Relaxed surfaces of ZnIn2S4 (R3m)

Miller indices refer to the conventional cell with roughly a = 3.9 Å, c = 36.9 Å. A slab's termination, or an adsorbate's site, needn't be the most stable one. Unless it was free, the lattice is the bulk crystal's, which may come from another functional.

A (0001) slab (2 In, 4 S and 1 Zn atoms), relaxed in r2SCAN+rVV10 with the first 2 atoms held:
7
Lattice="3.8754 0 0 -1.9377 3.3562 0 0 0 23.993" pbc="T T F"
In 1.938 1.119 12.392
S 0 2.237 13.448
S 0 0 7.183
In 0 2.237 8.381
S 1.938 1.119 10.005
Zn 0 2.237 16.41
S 1.938 1.119 16.576

A (12-35) slab (36 In, 72 S and 18 Zn atoms), relaxed in r2SCAN+rVV10 with the first 50 atoms held:
126
Lattice="12.4262 0 0 1.2086 20.4709 0 0 0 25.647" pbc="T T F"
S 1.152 8.002 10.811
S 1.756 18.238 10.811
S 4.385 10.012 10.92
S 4.989 20.248 10.92
S 6.718 1.804 10.977
S 7.323 12.04 10.977
S 10.359 3.79 11.157
S 10.964 14.026 11.157
In 9.119 1.663 11.393
In 9.724 11.898 11.393
In 5.412 7.751 11.549
In 6.017 17.986 11.549
Zn 1.253 3.594 11.732
Zn 1.857 13.83 11.732
S 0.547 1.435 12.061
S 1.152 11.67 12.061
S 3.781 3.445 12.17
S 6.718 5.473 12.227
S 4.385 13.68 12.17
S 7.323 15.708 12.227
S 10.359 7.459 12.407
S 10.964 17.694 12.407
In 9.119 5.331 12.643
In 9.724 15.566 12.643
In 4.808 1.183 12.799
In 5.412 11.419 12.799
Zn 1.253 7.263 12.982
Zn 1.857 17.498 12.982
S 0.547 5.103 13.311
S 1.152 15.339 13.311
S 3.781 7.113 13.42
S 4.385 17.349 13.42
S 6.718 9.141 13.477
S 7.323 19.376 13.477
S 9.755 0.891 13.657
S 10.359 11.127 13.657
In 9.119 8.999 13.893
In 9.724 19.235 13.893
In 4.808 4.852 14.049
In 5.412 15.087 14.049
Zn 0.648 0.695 14.232
Zn 1.253 10.931 14.232
S 0.547 8.772 14.561
S 1.152 19.007 14.561
S 3.177 0.546 14.67
S 6.114 2.574 14.727
S 3.781 10.782 14.67
S 6.718 12.809 14.727
S 9.755 4.56 14.906
S 10.359 14.795 14.906
S 5.884 9.122 7.027
S 6.488 19.358 7.027
S 10.541 3.094 7.095
S 11.145 13.329 7.095
S 10.825 6.803 8.231
In 6.567 7.162 8.225
S 11.429 17.038 8.231
In 7.171 17.397 8.225
S 4.682 2.595 8.287
S 5.286 12.831 8.287
S 1.425 0.589 8.4
S 7.323 4.845 8.388
S 2.03 10.824 8.4
S 7.928 15.081 8.388
In 11.734 1.645 8.504
In 12.339 11.88 8.504
Zn 2.524 2.565 8.787
In 9.791 4.688 8.768
Zn 3.128 12.801 8.787
In 10.395 14.923 8.768
In 5.471 0.302 9.04
In 6.075 10.537 9.04
S 9.817 0.315 9.473
S 1.185 4.232 9.492
S 10.421 10.55 9.473
S 1.789 14.467 9.492
S 4.437 6.328 9.625
S 5.041 16.563 9.625
Zn 2.13 6.252 9.868
Zn 2.734 16.487 9.868
In 10.141 8.158 10.04
In 10.745 18.394 10.04
S 7.542 8.487 10.124
S 8.147 18.723 10.124
In 5.517 4.025 10.244
In 6.122 14.26 10.244
Zn 2.032 10.105 10.686
Zn 2.637 20.34 10.686
In 8.516 2.428 15.207
In 9.12 12.663 15.207
S 2.962 3.934 15.398
S 3.567 14.17 15.398
Zn 0.517 4.377 15.45
In 4.599 8.463 15.507
Zn 1.121 14.612 15.45
In 5.203 18.698 15.507
S 12.233 2.191 15.718
S 12.837 12.427 15.718
In 8.173 6.293 15.778
In 8.778 16.529 15.778
S 5.876 6.12 16.143
S 6.481 16.356 16.143
S 9.658 8.206 16.257
S 10.262 18.441 16.257
In 4.236 2.059 16.611
In 4.841 12.294 16.611
Zn 0.771 7.948 16.758
Zn 1.375 18.184 16.758
Zn 11.326 0.855 17.202
Zn 11.931 11.09 17.202
S 12.743 5.652 17.312
In 8.276 10.007 17.326
S 13.347 15.887 17.312
In 8.88 20.242 17.326
S 3.099 7.742 17.366
S 5.914 9.944 17.393
S 3.703 17.977 17.366
S 6.518 20.18 17.393
S 8.955 1.801 17.53
S 9.559 12.036 17.53
In 2.79 5.24 17.564
In 3.395 15.475 17.564
S 11.884 9.198 18.211
S 12.488 19.433 18.211
S 3.983 3.364 18.67
S 4.587 13.6 18.67

A (21-37) slab (18 In, 36 S and 9 Zn atoms), relaxed in r2SCAN+rVV10 with the first 24 atoms held:
63
Lattice="10.2533 0 0 -5.1266 12.5764 0 0 0 25.3395" pbc="T T F"
S 0 1.735 10.772
S 4.394 4.93 10.869
In 6.591 6.243 10.986
S -1.465 7.832 11.036
S 2.93 11.43 11.035
Zn 4.394 2.432 11.474
In 5.127 10.503 11.694
S 6.591 2.033 12.005
S 0.732 5.228 12.102
In 2.93 6.542 12.218
S 5.127 8.131 12.269
S -0.732 11.729 12.268
Zn 0.732 2.73 12.706
In 1.465 10.802 12.927
S 2.93 2.332 13.238
S 7.324 5.527 13.334
In -0.732 6.841 13.451
S 1.465 8.429 13.502
S -4.394 12.027 13.501
Zn 7.324 3.029 13.939
In -2.197 11.1 14.16
S -0.732 2.631 14.471
S 3.662 5.826 14.567
In 5.859 7.139 14.684
S 5.111 4.254 6.992
S -1.228 6.337 7.095
S 3.63 10.504 7.189
In 7.563 4.474 7.625
S 7.485 1.927 8.042
S 1.557 4.411 8.248
Zn 5.257 2.323 8.251
In 5.408 9.476 8.32
S -0.118 10.699 8.356
In 3.703 5.629 8.551
S 5.818 7.183 8.612
In 2.068 9.962 8.979
In -0.058 6.089 9.31
S 3.663 1.435 9.539
Zn 1.687 2.563 9.532
S 2.147 7.57 9.746
S -3.66 11.089 9.786
S 8.219 4.63 10.099
Zn 8.075 2.261 10.277
In -1.369 10.19 10.322
Zn 3.79 3.434 15.027
S -1.75 8.859 14.992
S 1.855 11.726 15.209
S 0.383 5.957 15.537
In 4.334 11.311 15.473
S 5.915 2.88 15.766
In 2.32 7.643 15.766
S 4.464 8.905 16.074
S -1.268 12.345 16.118
Zn 0.087 3.693 16.271
In 0.051 10.213 16.32
In 1.772 0.968 16.819
S 2.311 3.261 16.934
Zn 7.055 4.337 16.966
S 6.733 6.623 17.069
In -1.069 6.622 17.407
S 5 12.373 17.554
S 0.787 8.481 17.862
S -1.223 4.221 18.152

A (1 0 -1 10) slab (20 In, 40 S and 10 Zn atoms), relaxed in r2SCAN+rVV10 with the first 22 atoms held:
70
Lattice="7.7507 0 0 0 16.5698 0 0 0 25.7812" pbc="T T F"
S 1.938 15.621 11.014
S 5.813 15.621 11.014
In 0 10.464 11.184
In 3.875 10.464 11.184
S 0 12.754 12.122
S 3.875 12.754 12.122
Zn 1.938 0.939 12.319
Zn 5.813 0.939 12.319
S 0 8.664 12.832
S 3.875 8.664 12.832
In 1.938 6.778 13.041
In 5.813 6.778 13.041
S 0 5.101 13.059
S 3.875 5.101 13.059
S 0 1.317 13.49
S 3.875 1.317 13.49
In 1.938 12.73 13.66
In 5.813 12.73 13.66
S 1.938 15.02 14.597
S 5.813 15.02 14.597
Zn 0 3.205 14.795
Zn 3.875 3.205 14.795
S 0.001 8.235 7.037
S 3.874 8.235 7.037
S 3.877 0.695 7.983
S 7.749 0.695 7.983
S 0.011 4.133 7.962
S 3.864 4.133 7.962
In 1.938 2.303 8.34
In 5.813 2.315 8.333
In 1.938 7.638 8.286
In 5.813 7.652 8.288
S 0.001 13.601 8.466
S 3.874 13.601 8.466
Zn 1.938 12.64 8.873
Zn 5.813 12.647 8.874
S 1.938 10.36 9.66
S 5.813 10.359 9.664
Zn 3.879 15.705 9.708
Zn 7.747 15.705 9.708
In 3.879 4.507 10.44
In 7.747 4.507 10.44
S 1.938 6.399 10.398
S 5.813 6.409 10.397
S 5.813 2.852 10.843
S 1.938 2.837 10.869
S 1.938 10.771 15.122
S 5.813 10.824 15.139
S 5.813 7.265 15.605
In 3.907 8.92 15.592
In 7.719 8.92 15.592
In 5.813 1.128 15.744
S 1.938 3.68 15.768
S 1.938 7.237 15.765
S 5.813 3.643 15.875
In 0.069 14.981 16.268
In 3.806 14.981 16.268
S 3.937 0.58 17.426
S 7.689 0.58 17.426
Zn 1.938 5.382 17.421
In 1.938 11.367 17.588
In 5.813 11.399 17.605
In 1.938 2.383 17.894
S 0.015 13.128 17.864
S 3.861 13.128 17.864
S 3.885 9.724 18.036
S 7.742 9.724 18.036
Zn 5.813 4.164 18.157
S 0.252 4.28 18.772
S 3.624 4.28 18.772

A (0001) slab (2 In, 4 S and 1 Zn atoms), relaxed in r2SCAN+rVV10 with the first 3 atoms held:
7
Lattice="3.8754 0 0 -1.9377 3.3562 0 0 0 23.7009" pbc="T T F"
S 1.938 1.119 10.253
In 0 0 11.502
S 0 2.237 13.034
S 0 0 7.16
Zn 1.938 1.119 7.431
In 0 2.237 15.438
S 0 0 16.57

A (11-23) slab (24 In, 48 S and 12 Zn atoms), relaxed in r2SCAN+rVV10 with the first 32 atoms held:
84
Lattice="6.7123 0 0 -2.2374 24.7515 0 0 0 25.903" pbc="T T F"
S 0 1.156 10.998
S -1.119 13.532 10.998
Zn 4.475 1.662 11.078
Zn 3.356 14.038 11.078
S 4.475 4.201 11.48
S 3.356 16.577 11.48
In 0 5.435 11.676
In -1.119 17.81 11.676
S 2.237 6.948 11.916
S 1.119 19.324 11.916
In 2.237 9.359 12.298
In 1.119 21.735 12.298
S 0 10.402 12.463
S -1.119 22.777 12.463
S 3.356 0.853 12.911
S 2.237 13.229 12.911
Zn 1.119 1.359 12.992
Zn 0 13.735 12.992
S 1.119 3.897 13.394
S 0 16.273 13.394
In 3.356 5.131 13.59
In 2.237 17.507 13.59
S 5.594 6.645 13.83
S 4.475 19.02 13.83
In 5.594 9.055 14.212
In 4.475 21.431 14.212
S 3.356 10.098 14.377
S 2.237 22.474 14.377
S 0 0.549 14.825
S -1.119 12.925 14.825
Zn 4.475 1.056 14.905
Zn 3.356 13.431 14.905
S 1.033 7.002 6.74
S 3.754 17.484 7.098
S 0.037 2.47 7.206
S 0.893 19.755 7.347
In 0.077 4.921 7.547
S 4.263 5.029 7.602
Zn 4.616 2.753 7.998
In -1.183 18.74 8.117
In -0.069 8.356 8.342
S -1.271 23.142 8.316
S -0.131 10.725 8.35
In 0.666 21.77 8.567
S 2.409 14.218 8.971
S 3.345 1.331 9.082
In 2.572 16.776 9.076
Zn 1.178 2.083 9.275
S 0.034 16.844 9.496
S 1.303 4.533 9.724
Zn 0.331 14.54 9.66
In 3.534 5.852 9.838
S 4.464 19.682 10.165
S 5.495 7.457 10.335
S 2.987 10.482 10.269
In 4.461 22.181 10.288
S 2.072 22.893 10.307
In 5.335 10.893 10.416
S 3.546 15.887 15.149
S 4.513 3.52 15.253
In -0.091 4.974 15.545
S 2.13 6.552 15.553
In -1.029 17.417 15.566
S 1.261 18.891 15.688
Zn 1.345 1.513 16.281
S -0.401 8.934 16.54
S -1.532 21.834 16.498
In 0.847 22.772 16.542
In 3.694 8.219 16.723
Zn -0.199 13.823 16.692
S 3.287 0.453 16.834
S 2.239 12.909 16.846
In 3.181 4.72 16.994
In 2.233 16.955 16.951
In 0.762 10.915 17.335
In 3.254 20.278 17.324
S 1.063 3.535 17.365
S 0.052 15.961 17.43
S 4.966 6.205 17.714
Zn 3.9 11.665 17.9
S 4.225 18.143 17.882
S 2.75 9.75 18.442
S -0.823 12.411 18.527
S 1.794 21.701 18.503

A (21-37) slab (18 In, 36 S and 9 Zn atoms), relaxed in r2SCAN+rVV10 with the first 23 atoms held:
63
Lattice="10.2533 0 0 -5.1266 12.5764 0 0 0 26.4062" pbc="T T F"
Zn 0.732 2.73 11.307
In 1.465 10.802 11.528
S 2.93 2.332 11.839
S 7.324 5.527 11.935
In -0.732 6.841 12.052
S 1.465 8.429 12.103
S -4.394 12.027 12.102
Zn 7.324 3.029 12.54
In -2.197 11.1 12.761
S -0.732 2.631 13.072
S 3.662 5.826 13.168
In 5.859 7.139 13.285
S -2.197 8.728 13.335
S 2.197 12.326 13.334
Zn 3.662 3.328 13.773
In 4.394 11.399 13.994
S 5.859 2.929 14.305
S 0 6.124 14.401
In 2.197 7.438 14.518
S 3.662 0.048 14.567
S 4.394 9.027 14.568
Zn 0 3.626 15.006
In 0.732 11.697 15.227
S -0.109 10.594 6.948
S 8.11 4.856 8.07
S 2.078 7.197 8.147
In 1.629 9.54 8.132
S -3.854 10.863 8.093
In -0.131 6.112 8.686
In -1.645 10.335 8.812
S 0.107 1.926 9.293
S 4.427 5.013 9.302
Zn 8.385 2.831 9.371
S 2.834 11.238 9.491
In 6.605 6.188 9.639
S -1.573 7.949 9.713
In 5.182 10.581 10.12
S 6.605 2.094 10.549
Zn 4.594 3.102 10.565
S 0.798 5.229 10.818
In 3.023 6.533 10.769
S 5.118 8.158 10.822
S -0.764 11.657 10.813
S 2.164 2.979 15.513
S 6.747 6.384 15.65
In -1.347 7.728 15.9
S 1 9.325 15.866
In -3.129 11.638 16.161
S 4.786 12.306 16.273
Zn 6.565 3.722 16.357
S 3.354 6.326 16.437
S 8.838 3.374 16.782
In 5.253 8.032 16.817
S -2.838 9.514 17.24
Zn 3.222 3.83 17.344
S 6.548 0.05 17.375
In 2.777 10.667 17.473
S 5.264 3.71 18.142
Zn -0.266 4.735 18.06
S -0.504 7.073 18.195
In 1.968 6.875 18.389
S 3.733 8.872 18.798
S 1.732 4.546 19.15

A (31-42) slab (24 In, 48 S and 12 Zn atoms), relaxed in r2SCAN+rVV10 with the first 34 atoms held:
84
Lattice="12.4262 0 0 -2.4172 13.7622 0 0 0 25.6645" pbc="T T F"
S -0.057 11.449 10.735
S 4.385 4.044 10.889
In 8.515 10.772 10.934
Zn 1.857 3.6 11.019
S 6.114 10.35 11.057
S 10.964 3.017 11.19
In 6.017 2.148 11.445
S 1.756 1.4 11.665
S 3.781 7.757 11.818
In 10.328 0.723 11.863
Zn 1.253 7.313 11.948
S 7.927 0.301 11.987
S 10.359 6.73 12.12
In 5.412 5.861 12.375
S 1.152 5.113 12.594
S 3.177 11.471 12.748
In 9.724 4.436 12.793
S 7.323 4.014 12.917
Zn 0.648 11.027 12.878
S 9.755 10.444 13.049
In 4.808 9.575 13.304
S 0.547 8.826 13.524
S 4.989 1.422 13.677
In 9.119 8.149 13.723
Zn 2.461 0.978 13.808
S 6.718 7.728 13.846
S 11.568 0.395 13.979
In 4.204 13.288 14.234
S -0.057 12.54 14.454
S 4.385 5.135 14.607
Zn 1.857 4.691 14.737
In 8.515 11.863 14.652
S 6.114 11.441 14.776
S 10.964 4.108 14.909
S 4.762 3.033 7.078
S 10.781 2.006 7.195
S 2.23 0.268 7.842
S 4.068 6.718 7.922
Zn 2.592 2.409 7.964
S 10.067 5.801 8.045
S 5.25 13.035 7.974
In 6.145 1.285 8.098
In 9.868 0.158 8.303
S 1.303 4.064 8.823
In 5.508 4.8 8.756
Zn 2.02 6.196 8.827
In 10.033 3.585 8.883
S 3.325 10.345 8.924
S 9.437 9.492 9.136
S 7.491 3.059 9.358
In 4.796 8.425 9.62
In 9.271 7.199 9.819
S 0.631 7.708 9.774
Zn 1.246 9.889 9.785
Zn 0.042 13.677 10.031
S 4.993 0.291 10.082
S 8.969 13.104 10.112
S 6.756 6.69 10.165
In 4.241 12.139 10.462
In 6.074 3.161 15.236
Zn 1.417 7.78 15.275
S 8.046 1.257 15.465
S 1.683 2.418 15.51
S 3.879 8.682 15.696
In 11.659 1.926 15.937
S 10.122 7.732 15.933
In 5.692 6.975 16.018
S 2.967 11.905 16.079
In 9.352 5.443 16.157
S 1.337 6.002 16.497
Zn -0.224 11.977 16.655
S 7.122 5.037 16.918
In 5.055 10.676 16.953
S 8.773 12.311 17.057
Zn 2.974 1.628 17.159
In 9.153 0.192 17.426
In 9.171 9.784 17.44
S 5.116 2.311 17.471
S 6.822 8.947 17.681
S -0.906 10.105 17.767
In 2.939 13.611 17.821
S 10.704 1.95 18.128
S 0.468 13.483 18.35
S 5.129 12.631 18.777
